Relaxed crystal structures

Rb4AgAu3 (Im-3m), relaxed in r2SCAN:
{"group": "Im-3m", "cell": {"a": 8.258}, "sites": [["Ag", "2a", 0, 0, 0], ["Au", "6b", 0, 0.5, 0.5], ["Rb", "8c", 0.25, 0.25, 0.25]]}

TlAuSe (Cmcm), relaxed in r2SCAN:
{"group": "Cmcm", "cell": {"a": 6.601, "b": 7.672, "c": 7.024}, "sites": [["Au", "4a", 0, 0, 0], ["Se", "4c", 0, 0.2213, 0.25], ["Tl", "4c", 0, 0.6642, 0.25]]}

TlAuSe (Pmma), relaxed in r2SCAN:
{"group": "Pmma", "cell": {"a": 6.609, "b": 4.598, "c": 5.643}, "sites": [["Tl", "2e", 0.25, 0, 0.2803], ["Au", "2b", 0, 0.5, 0], ["Se", "2f", 0.25, 0.5, 0.6815]]}

AuSe (C2/m), relaxed in r2SCAN:
{"group": "C2/m", "cell": {"a": 8.806, "b": 3.69, "c": 6.367, "beta": 104.4}, "sites": [["Au", "2a", 0, 0, 0], ["Au", "2d", 0, 0.5, 0.5], ["Se", "4i", 0.1484, 0, 0.7263]]}

Tl2Au4Se3 (Pmmn), relaxed in r2SCAN:
{"group": "Pmmn", "origin": 2, "cell": {"a": 7.823, "b": 12.218, "c": 4.925}, "sites": [["Tl", "4f", 0.977, 0.25, 0.2959], ["Au", "4c", 0, 0, 0], ["Au", "4e", 0.25, 0.0846, 0.5652], ["Se", "4e", 0.25, 0.9301, 0.2478], ["Se", "2a", 0.25, 0.25, 0.8428]]}

TlAuSe2 (P4/mbm), relaxed in r2SCAN:
{"group": "P4/mbm", "cell": {"a": 7.784, "c": 3.666}, "sites": [["Tl", "2a", 0, 0, 0], ["Au", "2d", 0, 0.5, 0], ["Se", "4h", 0.153, 0.653, 0.5]]}

AgAuSe (Cmme), relaxed in r2SCAN:
{"group": "Cmme", "cell": {"a": 7.966, "b": 7.432, "c": 4.632}, "sites": [["Ag", "4a", 0.25, 0, 0], ["Au", "4d", 0, 0, 0.5], ["Se", "4g", 0, 0.25, 0.1548]]}

TlAgSe (Pnma), relaxed in r2SCAN:
{"group": "Pnma", "cell": {"a": 8.412, "b": 4.664, "c": 7.576}, "sites": [["Tl", "4c", -0.0036, 0.25, 0.6813], ["Ag", "4c", 0.1735, 0.25, 0.0834], ["Se", "4c", 0.3184, 0.25, 0.3971]]}

TlAgSe (P21/m), relaxed in r2SCAN:
{"group": "P2_1/m", "cell": {"a": 4.336, "b": 4.337, "c": 8.251, "beta": 91.22}, "sites": [["Tl", "2e", 0.2425, 0.25, 0.6561], ["Ag", "2e", 0.7495, 0.25, 0], ["Se", "2e", 0.2579, 0.25, 0.211]]}

Ag12Au4Te7Se (R3), relaxed in r2SCAN:
{"group": "R3", "cell": {"a": 14.728, "c": 9.022}, "sites": [["Ag", "9b", 0.8443, 0.0434, 0.407], ["Ag", "9b", 0.1549, 0.4526, 0.5977], ["Ag", "9b", 0.7965, 0.9519, 0.0973], ["Ag", "9b", 0.0384, 0.2096, 0.5703], ["Au", "3a", 0, 0, 0.2508], ["Au", "9b", 0.251, -0.0008, 0.2516], ["Te", "3a", 0, 0, 0.9592], ["Te", "9b", 0.0134, 0.5278, 0.4885], ["Te", "9b", 0.8232, 0.1374, 0.6807], ["Se", "3a", 0, 0, 0.5265]]}

Ag12Au4Te7Se (R32), relaxed in r2SCAN:
{"group": "R32", "cell": {"a": 14.731, "c": 18.036}, "sites": [["Ag", "18f", 0.1551, 0.9552, 0.0776], ["Ag", "18f", 0.1563, 0.9532, 0.5766], ["Ag", "18f", 0.9624, 0.7916, 0.1594], ["Ag", "18f", 0.9637, 0.7855, 0.659], ["Au", "3a", 0, 0, 0], ["Au", "3b", 0, 0, 0.5], ["Au", "9d", 0.7491, 0, 0], ["Au", "9e", 0.7458, 0, 0.5], ["Te", "6c", 0, 0, 0.3536], ["Te", "18f", 0.9819, 0.4713, 0.1192], ["Te", "18f", 0.985, 0.4719, 0.6179], ["Se", "6c", 0, 0, 0.1371]]}

Ag12Au4Te7Se (P1), relaxed in r2SCAN:
{"group": "P1", "cell": {"a": 9.031, "b": 9.003, "c": 8.988, "alpha": 108.53, "beta": 109.54, "gamma": 110.18}, "sites": [["Ag", "1a", 0.2513, 0.6061, 0.3636], ["Ag", "1a", 0.3785, 0.2684, 0.6062], ["Ag", "1a", 0.6071, 0.3832, 0.2564], ["Ag", "1a", 0.7666, 0.9151, 0.1405], ["Ag", "1a", 0.1585, 0.763, 0.8913], ["Ag", "1a", 0.9015, 0.1515, 0.7362], ["Ag", "1a", 0.1508, 0.9, 0.2385], ["Ag", "1a", 0.2611, 0.1634, 0.8923], ["Ag", "1a", 0.6199, 0.7586, 0.3594], ["Ag", "1a", 0.3703, 0.6309, 0.7443], ["Ag", "1a", 0.7442, 0.3658, 0.6053], ["Ag", "1a", 0.2478, 0.2596, 0.2432], ["Au", "1a", 0.8975, 0.2512, 0.1202], ["Au", "1a", 0.5069, 1.0143, 0.246], ["Au", "1a", 0.2578, 0.5147, 0.9951], ["Au", "1a", 1.0067, 0.2642, 0.487], ["Te", "1a", 0.9664, 0.9552, 0.9403], ["Te", "1a", 0.5206, 0.0313, 0.9637], ["Te", "1a", 0.9648, 0.5029, 0.0019], ["Te", "1a", 0.0243, 0.9802, 0.4969], ["Te", "1a", 0.5082, 0.9962, 0.5334], ["Te", "1a", 0.556, 0.5271, 1.002], ["Te", "1a", 0.9995, 0.5594, 0.5098], ["Se", "1a", 0.53, 0.5369, 0.5293]]}
